Relaxed structures from a DFT study of a Si dangling bond (backed by two Ge and one O) near the interface of HfO2/SiO2 on Si0.75Ge0.25(001) strained to Si

They can include metastable forms and reference structures, such as a clean host or a free molecule. Learned potentials proposed many of the starting structures, and made any amorphous part.

A reaction's end (ClGe22H5Hf33O131Si100), relaxed in HSE06:
292
Lattice="10.8885 0 0 0 10.8885 0 1.0626 -0.3853 38.1647" pbc="T T T"
O 2.851 2.709 0.104
O 8.589 7.809 0.21
Si 9.471 9.181 0.227
Si 1.581 1.723 0.339
Si 4.03 3.827 0.256
Si 1.902 6.946 0.35
Si 3.915 9.354 0.277
Si 7.248 6.918 0.406
Si 7.499 1.818 0.532
Si 9.127 3.566 0.543
Ge 5.596 8.19 1.522
Ge 2.76 0.026 1.599
Si 8.48 -0.01 1.61
Si 5.651 2.739 1.649
Si 0.219 8.098 1.572
Si 3.036 5.441 1.676
Ge 0.052 2.72 1.783
Ge 8.241 5.332 1.817
Si 4.263 1.334 2.962
Ge 1.529 4.164 3.039
Si 9.769 6.749 3.001
Si 1.493 9.47 3.029
Ge 6.978 9.584 2.958
Si 4.339 6.805 3.06
Si 9.735 1.234 3.161
Si 6.87 4.029 3.198
Si 5.586 0.002 4.384
Ge 2.905 2.692 4.386
Si 8.329 2.654 4.442
Ge 8.356 8.129 4.356
Si 2.916 8.158 4.378
Si 0.169 5.47 4.461
Si 5.609 5.461 4.515
Si 0.219 10.806 4.49
Si 1.555 1.327 5.822
Si 6.951 1.323 5.765
Si 4.226 4.086 5.79
Si 9.708 4.051 5.793
Si 1.552 6.818 5.757
Si 7.006 6.799 5.836
Si 4.266 9.511 5.784
Si 9.698 9.487 5.784
Ge 5.588 2.694 7.139
Si 2.942 0.007 7.173
Ge 8.326 -0.032 7.155
Si 11.072 2.698 7.174
Si 8.382 5.438 7.172
Ge 2.876 5.45 7.176
Ge 11.046 8.117 7.164
Si 5.633 8.163 7.181
Si 9.71 1.339 8.535
Ge 6.973 4.09 8.544
Ge 1.542 9.535 8.545
Si 4.268 1.345 8.584
Si 1.515 4.073 8.559
Si 4.29 6.789 8.553
Si 9.701 6.766 8.596
Si 6.982 9.502 8.577
Si 5.665 0.004 9.934
Si 11.012 -0.028 9.913
Si 2.926 2.765 9.902
Si 5.607 5.44 9.945
Si 8.342 8.152 9.944
Ge 8.334 2.672 9.953
Si 11.07 5.42 9.952
Ge 2.937 8.148 9.959
Si 1.529 1.367 11.128
Si 9.678 4.088 11.285
Si 1.537 6.779 11.328
Si 6.961 6.801 11.283
Si 4.349 9.538 11.287
Si 6.976 1.315 11.399
Si 4.286 4.087 11.356
Si 9.674 9.515 11.351
Ge 2.936 0.083 12.506
Ge 11.034 2.631 12.541
Si 2.96 5.513 12.699
Ge 8.309 5.452 12.689
Ge 5.663 8.166 12.743
Si 11.074 8.155 12.679
Si 8.316 -0.051 12.794
Si 5.637 2.707 12.759
Ge 1.544 4.049 13.873
Si 1.623 9.57 13.872
Si 4.266 1.307 14.072
Si 9.745 1.292 14.062
Si 9.72 6.826 14.071
Si 6.96 4.079 14.153
Si 4.219 6.889 14.183
Ge 7.016 9.495 14.343
Si 2.621 2.481 15.224
Si 10.892 5.186 15.216
Si 0.529 0.156 15.291
Si 8.686 2.945 15.309
Si 3.241 8.749 15.343
Si 5.826 5.738 15.444
Si 5.036 10.392 15.387
Si 8.237 7.81 15.624
O 1.547 1.357 15.723
O 9.789 4.079 15.773
O 7.05 6.727 15.88
H 0.764 5.79 16.328
O 3.044 3.281 16.57
O 8.154 2.183 16.654
O 11.181 10.233 16.702
H 5.275 -0.071 16.796
O 2.467 8.641 16.819
O 5.109 5.387 16.865
O 8.888 8.053 17.117
Si 1.27 9.354 17.672
Si 2.582 3.368 18.113
O 6.47 3.54 18.055
Si 7.854 2.709 18.152
O 1.064 3.971 18.231
O 10.035 5.903 18.164
Si 5.307 4.638 18.271
Si 9.784 7.49 18.355
O 11.213 8.242 18.367
O 9.221 3.464 18.632
O 2.663 1.893 18.739
O 3.82 4.2 18.779
Si 10.498 4.48 18.802
O 1.952 10.255 18.831
O 7.457 1.496 19.117
O 5.933 5.565 19.444
Si 2.052 0.746 19.675
O 9.014 7.741 19.788
O 11.438 1.255 20.045
O 6.657 10.076 20.132
Si 7.522 0.547 20.406
O 10.711 4.711 20.374
O 9.114 0.253 20.607
O 2.914 0.575 21.024
Si 6.374 5.189 20.958
Si 10.378 1.026 21.214
O 7.815 4.537 21.241
Si 9.195 7.985 21.382
Hf 5.993 8.797 21.456
O 5.271 4.166 21.595
O 6.369 6.661 21.658
O 7.061 1.212 21.794
O 3.242 5.768 21.828
O 10.355 8.944 21.77
Hf 9.704 4.461 21.983
O 4.148 8.236 22.036
O 10.024 2.411 22.055
O 9.314 6.573 22.229
O 7.848 8.556 22.197
O 2.848 3.155 22.33
O 1.553 7.713 22.31
Si 3.881 4.378 22.353
O 11.031 0.278 22.496
Si 3.013 7.198 22.529
O 5.412 10.261 22.737
Hf 3.131 1.042 22.931
O 11.27 4.808 23.305
Hf 0.695 9.242 23.287
O 2.591 9.966 23.443
Hf 7.573 6.638 23.482
Hf 6.575 0.852 23.684
O 4.888 1.941 23.732
O 1.579 1.825 23.873
O 3.836 4.61 24.006
O 6.465 5.013 23.985
Hf 10.432 1.549 24.108
O 8.849 4.869 24.105
O 8.402 1.99 24.162
O 3.346 7.221 24.201
O 5.876 7.613 24.201
Hf 1.839 3.836 24.329
Hf 4.44 9.201 24.285
O 11.456 7.837 24.818
Hf 10.42 6.04 24.883
O 8.722 7.446 24.938
O 10.638 10.619 24.896
Hf 5.039 5.924 25.146
O 6.216 10.16 25.057
O 3.709 0.338 25.227
Hf 7.494 3.614 25.174
O 11.003 3.07 25.414
O 1.372 5.492 25.607
O 6.571 1.684 25.686
Hf 4.535 2.194 25.863
O 2.711 3.012 26.043
O 5.58 4.015 26.094
Hf 2.151 7.325 26.163
O 3.705 8.78 26.183
O 6.695 6.277 26.487
O 3.75 6.038 26.661
O 8.606 9.776 26.679
O 9.786 6.007 26.761
Hf 6.821 -0.239 26.918
Hf 8.3 7.589 26.938
Hf 10.526 10.433 26.948
O 1.459 0.779 27.017
O 1.282 9.13 27.03
O 7.985 3.762 27.068
Hf 3.021 10.476 27.07
O 9.932 1.463 27.201
Hf 0.94 2.719 27.312
O 4.695 0.904 27.506
O 6.508 8.831 27.731
Hf 6.513 4.929 28.058
O 1.935 6.907 28.218
O 9.979 7.947 28.172
O 7.264 1.147 28.342
O 10.391 3.923 28.353
Hf 8.877 2.508 28.533
O 2.249 3.798 28.465
O 4.912 3.689 28.638
Hf 3.382 5.485 28.641
O 8.03 6.185 28.702
Hf 9.964 5.87 28.898
O 5.222 6.409 29.004
O 2.781 9.715 29.032
O 10.629 10.338 29.031
Hf 0.838 8.522 29.131
Hf 5.601 1.888 29.364
O 0.936 1.876 29.512
O 7.305 3.475 29.566
Hf 5.777 8.344 29.566
O 5.408 10.488 29.813
O 3.74 1.509 30.057
Hf 2.374 2.985 30.342
O 11.068 6.954 30.268
O 9.279 1.885 30.424
O 2.894 5.133 30.52
O 7.392 8.243 30.549
Hf 10.909 0.5 30.738
Hf 3.611 10.365 30.687
O 9.555 4.667 30.893
O 0.924 9.37 31.041
O 4.425 8.491 31.076
O 5.87 2.505 31.408
Hf 7.943 3.255 31.55
O 1.965 0.849 31.76
O 1.08 3.699 31.795
Si 10.605 4.51 32.098
Si 7.734 8.426 32.113
O 3.523 3.407 32.183
O 7.09 4.94 32.23
Hf 11.182 7.878 32.298
O 9.903 0.116 32.439
O 2.412 7.236 32.436
O 9.193 7.862 32.365
O 7.494 9.967 32.516
Hf 2.536 5.205 32.597
Si 4.835 2.629 32.667
O 7.835 1.728 32.797
O 11.265 5.822 32.753
O 6.533 7.606 32.929
O 3.24 9.86 32.878
Si 8.44 0.273 33.093
O 4.26 1.155 33.056
O 4.749 5.977 33.084
Si 2.761 0.493 33.155
O 9.804 3.599 33.208
Si 6.395 5.954 33.24
Hf 4.063 7.969 33.164
O 5.395 3.386 33.999
O 11.203 8.711 34.104
O 1.922 0.801 34.46
O 2.47 5.147 34.558
O 8.306 0.126 34.725
O 7.208 5.841 34.652
Si 10.031 3.472 34.864
O 3.418 7.546 34.998
O 11.532 2.904 35.234
O 8.823 2.577 35.404
O 9.69 4.955 35.383
O 9.254 7.487 35.418
O 3.49 2.541 35.499
Si 5.101 2.844 35.527
Si 10.793 8.099 35.526
O 6.231 1.664 35.588
Si 1.965 1.961 35.599
Si 8.508 6.05 35.609
Si 2.442 6.378 35.601
Si 7.822 1.341 35.677
O 11.815 6.899 35.825
H 8.275 8.788 36.481
Cl 5.252 9.871 36.595
O 5.417 3.786 36.82
O 10.863 9.122 36.807
O 1.854 1.256 37.049
O 2.783 5.797 37.084
O 7.904 5.94 37.105
O 8.092 0.901 37.203
H 7.887 10.081 37.208
O 8.033 9.137 37.346
H 10.635 3.628 37.375
O 3.918 7.809 38.09

A reaction's end (ClGe22H5Hf33O131Si100), relaxed in HSE06:
292
Lattice="10.8885 0 0 0 10.8885 0 1.0626 -0.3853 38.1647" pbc="T T T"
O 2.855 2.719 0.127
Si 4.044 3.834 0.23
O 8.298 8.111 0.198
Si 9.483 9.224 0.224
Si 1.595 1.715 0.325
Si 2.021 7.04 0.283
Si 7.207 6.939 0.425
Si 7.483 1.743 0.497
Si 9.13 3.506 0.499
Si 4.085 9.294 0.5
Si 0.265 8.107 1.508
Ge 2.808 0.042 1.591
Si 5.674 2.743 1.621
Si 3.065 5.476 1.643
Si 8.515 0.006 1.651
Ge 8.307 5.335 1.744
Ge 0.062 2.701 1.777
Ge 5.631 8.082 1.763
Si 4.306 1.347 2.966
Ge 1.552 4.176 2.999
Si 9.824 6.745 2.961
Si 1.514 9.476 3.005
Ge 7.044 9.587 3.026
Si 9.761 1.249 3.193
Si 6.916 4.048 3.152
Si 4.311 6.725 3.175
Si 5.614 0.01 4.403
Ge 2.929 2.706 4.368
Si 8.346 2.674 4.442
Si 0.201 5.466 4.446
Ge 8.427 8.111 4.369
Si 2.907 8.158 4.402
Si 0.253 10.804 4.493
Si 5.653 5.409 4.552
Si 1.587 1.334 5.815
Si 6.977 1.334 5.774
Si 4.254 4.055 5.814
Si 9.733 4.059 5.791
Si 1.558 6.811 5.774
Si 7.045 6.791 5.837
Si 4.285 9.512 5.788
Si 9.748 9.476 5.8
Ge 8.357 -0.035 7.15
Si 2.964 0.01 7.177
Si 0.208 2.698 7.169
Ge 5.611 2.675 7.169
Ge 2.904 5.445 7.177
Si 8.411 5.435 7.183
Ge 11.071 8.107 7.194
Si 5.66 8.158 7.176
Si 9.737 1.337 8.535
Si 4.288 1.332 8.604
Si 1.538 4.069 8.56
Ge 6.997 4.088 8.553
Si 4.317 6.787 8.554
Si 9.719 6.761 8.615
Ge 1.571 9.535 8.555
Si 7.007 9.5 8.573
Si 5.689 -0.008 9.943
Si 11.034 -0.03 9.918
Si 2.944 2.761 9.91
Ge 8.357 2.666 9.957
Si 5.629 5.437 9.952
Si 11.093 5.412 9.959
Ge 2.965 8.144 9.965
Si 8.357 8.15 9.951
Si 1.548 1.365 11.136
Si 9.698 4.082 11.292
Si 1.559 6.775 11.331
Si 6.979 6.799 11.291
Si 4.373 9.531 11.298
Si 6.996 1.31 11.403
Si 4.305 4.084 11.362
Si 9.692 9.513 11.356
Ge 2.957 0.079 12.511
Ge 11.05 2.625 12.549
Ge 8.327 5.446 12.695
Si 2.978 5.509 12.704
Si 11.093 8.15 12.68
Si 8.333 -0.057 12.799
Si 5.655 2.702 12.764
Ge 5.681 8.16 12.755
Ge 1.559 4.047 13.877
Si 1.64 9.566 13.872
Si 4.282 1.305 14.08
Si 9.758 1.287 14.068
Si 9.736 6.823 14.075
Si 6.974 4.076 14.159
Si 4.232 6.886 14.19
Ge 7.03 9.492 14.35
Si 2.632 2.479 15.23
Si 10.908 5.183 15.223
Si 0.54 0.148 15.293
Si 8.697 2.939 15.317
Si 3.252 8.746 15.351
Si 5.05 10.389 15.395
Si 5.835 5.733 15.45
Si 8.25 7.806 15.628
O 1.561 1.349 15.715
O 9.803 4.073 15.768
O 7.064 6.721 15.873
H 0.781 5.786 16.334
O 3.042 3.284 16.573
O 8.161 2.176 16.654
O 11.189 10.222 16.695
H 5.292 -0.073 16.802
O 2.474 8.637 16.82
O 5.111 5.39 16.865
O 8.898 8.053 17.115
Si 1.275 9.349 17.678
O 6.469 3.539 18.031
Si 2.578 3.366 18.12
Si 7.852 2.706 18.154
O 1.061 3.972 18.233
O 10.036 5.9 18.155
Si 5.308 4.635 18.273
Si 9.787 7.485 18.361
O 11.219 8.235 18.365
O 9.218 3.463 18.625
O 2.659 1.889 18.734
O 3.82 4.199 18.776
Si 10.494 4.479 18.809
O 1.954 10.256 18.827
O 7.443 1.495 19.112
O 5.937 5.557 19.442
Si 2.047 0.746 19.681
O 9.01 7.738 19.783
O 11.431 1.254 20.037
O 6.648 10.072 20.125
Si 7.513 0.542 20.404
O 10.701 4.716 20.377
O 9.107 0.258 20.592
O 2.909 0.574 21.024
Si 6.366 5.188 20.964
Si 10.37 1.028 21.209
O 7.805 4.529 21.237
Si 9.182 7.986 21.381
Hf 5.978 8.8 21.458
O 5.256 4.169 21.591
O 6.363 6.663 21.653
O 7.052 1.208 21.789
O 3.226 5.765 21.821
O 10.344 8.947 21.756
O 10.015 2.413 22.046
Hf 9.691 4.462 21.993
O 4.131 8.231 22.011
O 9.298 6.575 22.224
O 7.838 8.561 22.194
O 2.834 3.152 22.323
O 1.539 7.712 22.299
Si 3.864 4.376 22.351
O 11.024 0.281 22.487
Si 2.999 7.197 22.519
O 5.394 10.264 22.732
Hf 3.117 1.042 22.939
O 11.257 4.811 23.303
Hf 0.68 9.24 23.282
O 2.575 9.961 23.434
Hf 7.561 6.645 23.486
Hf 6.56 0.854 23.683
O 4.873 1.945 23.722
O 1.564 1.827 23.874
O 3.819 4.61 24.003
O 6.452 5.021 23.978
Hf 10.416 1.552 24.107
O 8.835 4.871 24.099
O 8.386 1.994 24.151
O 3.334 7.223 24.19
O 5.861 7.62 24.192
Hf 1.822 3.838 24.334
Hf 4.423 9.204 24.284
O 11.439 7.833 24.809
Hf 10.404 6.037 24.892
O 8.707 7.443 24.945
O 10.615 10.617 24.877
O 6.199 10.163 25.049
Hf 5.022 5.927 25.144
O 3.691 0.34 25.209
Hf 7.473 3.615 25.17
O 10.984 3.077 25.41
O 1.359 5.493 25.607
O 6.553 1.688 25.675
Hf 4.516 2.199 25.856
O 2.694 3.015 26.045
O 5.559 4.016 26.08
Hf 2.137 7.326 26.161
O 3.687 8.786 26.175
O 6.676 6.277 26.487
O 3.739 6.04 26.659
O 8.587 9.766 26.677
O 9.772 6.004 26.767
Hf 6.803 -0.25 26.915
Hf 8.28 7.585 26.949
Hf 10.505 10.442 26.933
O 1.438 0.784 27.002
O 1.259 9.132 27.016
O 7.958 3.766 27.062
Hf 2.997 10.479 27.065
O 9.902 1.47 27.177
Hf 0.92 2.722 27.323
O 4.666 0.909 27.492
O 6.477 8.828 27.724
Hf 6.489 4.934 28.063
O 1.926 6.915 28.205
O 9.952 7.932 28.184
O 7.236 1.149 28.324
O 10.357 3.926 28.361
Hf 8.846 2.507 28.519
O 2.221 3.805 28.47
O 4.888 3.7 28.63
Hf 3.364 5.485 28.646
O 8.012 6.17 28.708
Hf 9.948 5.869 28.912
O 5.201 6.42 29.015
O 2.771 9.708 29.021
O 10.599 10.34 28.995
Hf 0.813 8.521 29.118
Hf 5.569 1.88 29.35
O 0.89 1.896 29.476
O 7.278 3.473 29.562
Hf 5.76 8.361 29.579
O 5.385 10.509 29.788
O 3.699 1.524 30.04
O 11.085 6.938 30.259
O 9.231 1.864 30.408
Hf 2.325 2.991 30.36
O 2.856 5.136 30.52
O 7.427 8.272 30.469
Hf 10.87 0.51 30.708
Hf 3.587 10.381 30.679
O 9.527 4.639 30.96
O 0.876 9.393 31.003
O 4.46 8.547 31.131
O 5.858 2.44 31.397
Hf 7.913 3.233 31.546
O 1.866 0.944 31.717
O 1.066 3.713 31.832
Si 7.789 8.415 32.038
O 3.542 3.447 32.173
Si 10.588 4.509 32.163
O 7.023 4.872 32.261
O 9.245 7.857 32.291
Hf 11.231 7.89 32.294
O 2.404 7.255 32.433
O 7.576 9.964 32.427
O 9.949 0.165 32.462
Si 4.802 2.582 32.636
Hf 2.54 5.254 32.602
O 7.847 1.727 32.828
O 11.247 5.836 32.782
O 6.625 7.551 32.824
O 2.999 9.851 32.757
O 4.157 1.12 32.954
Si 8.466 0.265 33.076
Si 2.643 0.494 33.095
O 4.737 6.042 33.15
Si 6.387 5.965 33.228
Hf 4.075 8.066 33.244
O 9.806 3.599 33.297
O 5.399 3.265 33.994
O 11.181 8.678 34.129
O 1.866 0.817 34.439
O 2.392 5.123 34.576
Cl 5.343 9.726 34.64
O 8.321 0.076 34.708
O 7.164 5.832 34.666
Si 10.003 3.443 34.94
O 3.268 7.559 35.002
O 11.522 2.904 35.311
O 9.208 7.461 35.433
O 3.494 2.487 35.521
O 8.858 2.475 35.534
Si 5.108 2.778 35.524
O 9.594 4.899 35.497
Si 10.727 8.079 35.535
Si 1.953 1.944 35.596
Si 8.445 6.05 35.633
Si 2.35 6.37 35.592
Si 7.835 1.236 35.705
O 6.242 1.603 35.69
O 11.726 6.869 35.92
H 5.719 9.495 36.313
O 5.415 3.765 36.798
O 10.806 9.145 36.802
O 1.871 1.213 37.049
O 2.815 5.847 37.076
O 7.817 5.989 37.138
O 8.025 0.658 37.233
O 6.064 9.522 37.306
H 10.703 3.578 37.365
H 6.772 10.206 37.392
O 4.108 7.873 37.991

A reaction's end (ClGe22H3Hf33O130Si100), relaxed in HSE06:
289
Lattice="10.8885 0 0 0 10.8885 0 1.0626 -0.3853 38.1647" pbc="T T T"
O 2.845 2.749 0.104
Si 4.041 3.85 0.242
O 8.296 8.129 0.157
Si 9.464 9.256 0.222
Si 1.593 1.739 0.328
Si 1.925 6.991 0.331
Si 4.022 9.304 0.311
Si 7.204 6.962 0.409
Si 7.508 1.809 0.512
Si 9.142 3.564 0.522
Ge 2.824 0.044 1.531
Si 0.206 8.108 1.532
Si 8.498 0.036 1.646
Si 5.67 2.762 1.622
Ge 5.576 8.135 1.648
Si 3.044 5.469 1.663
Ge 0.063 2.726 1.781
Ge 8.292 5.377 1.759
Si 4.289 1.355 2.941
Ge 1.541 4.18 3.022
Si 9.785 6.773 2.995
Si 1.513 9.498 2.969
Ge 7 9.596 2.973
Si 4.312 6.773 3.128
Si 9.754 1.267 3.186
Si 6.901 4.074 3.15
Si 5.598 0.023 4.379
Ge 2.922 2.706 4.367
Si 8.336 2.695 4.432
Ge 8.377 8.145 4.363
Si 2.899 8.182 4.376
Si 5.634 5.449 4.529
Si 0.186 5.486 4.45
Si 0.252 10.819 4.473
Si 1.575 1.343 5.811
Si 6.964 1.349 5.753
Si 4.244 4.08 5.793
Si 9.719 4.075 5.789
Si 1.553 6.836 5.759
Si 7.022 6.813 5.835
Si 4.272 9.531 5.773
Si 9.73 9.501 5.777
Ge 8.346 -0.012 7.136
Ge 5.601 2.697 7.149
Si 2.955 0.024 7.17
Si 11.086 2.713 7.162
Ge 2.893 5.464 7.163
Si 8.396 5.456 7.175
Ge 11.055 8.129 7.173
Si 5.641 8.18 7.171
Si 9.725 1.355 8.527
Si 1.529 4.088 8.549
Ge 6.986 4.103 8.543
Si 4.303 6.803 8.546
Ge 1.557 9.55 8.544
Si 4.28 1.352 8.59
Si 9.71 6.781 8.602
Si 6.997 9.52 8.561
Si 5.681 0.013 9.932
Si 11.023 -0.013 9.908
Ge 8.347 2.684 9.95
Si 2.936 2.779 9.898
Si 11.084 5.431 9.949
Si 5.618 5.454 9.942
Si 8.348 8.169 9.94
Ge 2.95 8.16 9.956
Si 1.54 1.381 11.125
Si 9.691 4.1 11.283
Si 1.549 6.791 11.325
Si 6.971 6.815 11.28
Si 4.364 9.547 11.285
Si 9.683 9.529 11.347
Si 6.988 1.327 11.396
Si 4.296 4.1 11.353
Ge 2.947 0.095 12.501
Ge 11.044 2.642 12.54
Si 2.97 5.524 12.698
Ge 8.32 5.463 12.685
Ge 5.673 8.176 12.744
Si 11.083 8.166 12.674
Si 8.326 -0.04 12.792
Si 5.647 2.718 12.755
Ge 1.554 4.061 13.873
Si 1.634 9.581 13.866
Si 4.275 1.318 14.069
Si 9.755 1.302 14.06
Si 9.729 6.838 14.068
Si 6.97 4.09 14.15
Si 4.228 6.898 14.183
Ge 7.026 9.506 14.343
Si 2.629 2.491 15.223
Si 10.9 5.196 15.216
Si 0.537 0.164 15.287
Si 8.694 2.954 15.309
Si 3.249 8.759 15.34
Si 5.834 5.746 15.444
Si 5.044 10.403 15.385
Si 8.245 7.819 15.624
O 1.556 1.364 15.718
O 9.797 4.088 15.77
O 7.058 6.736 15.876
H 0.771 5.8 16.329
O 3.049 3.288 16.571
O 8.161 2.19 16.651
O 11.188 10.239 16.695
H 5.282 -0.058 16.793
O 2.473 8.649 16.814
O 5.118 5.393 16.864
O 8.895 8.059 17.116
Si 1.275 9.361 17.669
O 6.471 3.54 18.049
Si 2.585 3.374 18.115
Si 7.858 2.712 18.151
O 1.067 3.978 18.231
O 10.04 5.909 18.164
Si 5.312 4.641 18.271
Si 9.789 7.496 18.356
O 11.219 8.248 18.364
O 9.223 3.47 18.629
O 2.665 1.899 18.741
O 3.824 4.207 18.777
Si 10.5 4.485 18.804
O 1.957 10.262 18.826
O 7.462 1.499 19.116
O 5.94 5.564 19.445
Si 2.054 0.751 19.677
O 9.019 7.746 19.788
O 11.44 1.256 20.046
O 6.657 10.077 20.132
Si 7.524 0.548 20.407
O 10.711 4.714 20.375
O 9.115 0.255 20.608
O 2.916 0.576 21.024
Si 6.375 5.189 20.961
Si 10.38 1.027 21.216
O 7.815 4.534 21.243
Si 9.194 7.986 21.384
Hf 5.992 8.798 21.457
O 5.269 4.167 21.595
O 6.37 6.661 21.659
O 7.061 1.212 21.794
O 3.24 5.766 21.83
O 10.354 8.945 21.773
Hf 9.704 4.461 21.987
O 4.147 8.234 22.035
O 10.026 2.411 22.056
O 9.312 6.573 22.228
O 7.847 8.558 22.197
O 2.847 3.153 22.33
O 1.553 7.712 22.312
Si 3.879 4.377 22.354
O 11.034 0.279 22.496
Si 3.013 7.197 22.531
O 5.41 10.261 22.738
Hf 3.131 1.041 22.933
O 11.27 4.807 23.308
Hf 0.695 9.241 23.29
O 2.591 9.965 23.444
Hf 7.572 6.638 23.484
Hf 6.574 0.851 23.685
O 4.886 1.94 23.733
O 1.58 1.824 23.877
O 3.834 4.608 24.008
O 6.464 5.014 23.985
Hf 10.432 1.548 24.111
O 8.848 4.869 24.105
O 8.401 1.988 24.162
O 3.345 7.219 24.203
O 5.875 7.613 24.202
Hf 1.838 3.835 24.334
Hf 4.44 9.2 24.288
O 11.456 7.834 24.821
Hf 10.419 6.038 24.887
O 8.722 7.444 24.94
O 10.638 10.617 24.896
Hf 5.037 5.923 25.149
O 6.216 10.159 25.056
O 3.709 0.335 25.229
Hf 7.492 3.612 25.174
O 11.002 3.068 25.418
O 1.371 5.49 25.612
O 6.569 1.682 25.686
Hf 4.533 2.192 25.866
O 2.71 3.011 26.049
O 5.579 4.013 26.091
Hf 2.151 7.321 26.169
O 3.705 8.778 26.186
O 6.693 6.274 26.488
O 3.749 6.033 26.666
O 8.606 9.772 26.68
O 9.785 6.003 26.764
Hf 6.822 -0.242 26.918
Hf 8.298 7.585 26.942
Hf 10.525 10.431 26.95
O 1.457 0.776 27.018
O 1.28 9.125 27.033
O 7.982 3.76 27.068
Hf 3.018 10.473 27.073
O 9.93 1.459 27.203
Hf 0.938 2.715 27.319
O 4.691 0.902 27.507
O 6.505 8.827 27.728
Hf 6.509 4.925 28.057
O 1.937 6.904 28.224
O 9.975 7.94 28.178
O 7.26 1.144 28.342
O 10.387 3.919 28.356
Hf 8.873 2.504 28.536
O 2.244 3.791 28.476
O 4.908 3.685 28.631
Hf 3.378 5.476 28.649
O 8.025 6.18 28.702
Hf 9.959 5.865 28.904
O 5.217 6.403 29.005
O 2.776 9.715 29.035
O 10.624 10.333 29.03
Hf 0.833 8.515 29.136
Hf 5.596 1.886 29.363
O 0.929 1.873 29.515
O 7.3 3.472 29.566
Hf 5.77 8.339 29.561
O 5.404 10.486 29.811
O 3.734 1.51 30.059
O 11.065 6.946 30.271
O 9.274 1.88 30.423
Hf 2.363 2.977 30.357
O 2.896 5.116 30.532
O 7.382 8.221 30.543
Hf 10.898 0.493 30.739
Hf 3.61 10.365 30.687
O 9.547 4.66 30.904
O 0.912 9.364 31.044
O 4.42 8.489 31.072
O 5.858 2.504 31.403
Hf 7.933 3.25 31.554
O 1.953 0.849 31.76
O 1.07 3.695 31.811
Si 10.591 4.505 32.114
Si 7.72 8.415 32.108
O 3.515 3.396 32.214
O 7.076 4.932 32.239
Hf 11.168 7.874 32.305
O 9.888 0.103 32.431
O 2.406 7.225 32.431
O 9.18 7.855 32.362
O 7.475 9.959 32.489
Hf 2.525 5.198 32.611
Si 4.833 2.609 32.671
O 7.823 1.715 32.784
O 11.25 5.82 32.764
O 6.517 7.596 32.925
O 3.22 9.848 32.871
O 4.257 1.131 33.041
Si 8.422 0.258 33.084
O 4.737 5.963 33.106
Si 2.751 0.483 33.15
O 9.785 3.596 33.222
Hf 4.059 7.962 33.152
Si 6.385 5.947 33.251
O 5.424 3.33 34.008
O 11.19 8.711 34.106
O 1.922 0.796 34.461
O 2.433 5.186 34.573
O 8.286 0.087 34.706
O 7.193 5.836 34.662
Si 10.003 3.448 34.88
O 3.406 7.584 34.995
O 11.524 2.898 35.232
O 8.815 2.521 35.409
O 9.65 4.922 35.421
O 9.256 7.465 35.416
O 3.497 2.53 35.498
Si 5.119 2.805 35.537
Si 10.755 8.126 35.535
Si 1.963 1.964 35.591
Si 8.492 6.055 35.621
Si 2.427 6.423 35.606
Si 7.832 1.263 35.713
O 6.229 1.609 35.66
O 11.814 6.962 35.888
Cl 5.939 9.466 36.686
O 5.428 3.785 36.807
O 10.815 9.184 36.797
O 1.859 1.262 37.046
O 2.81 5.829 37.078
O 7.88 5.954 37.12
O 8.167 0.815 37.215
H 10.685 3.61 37.362
O 3.925 7.87 38.072
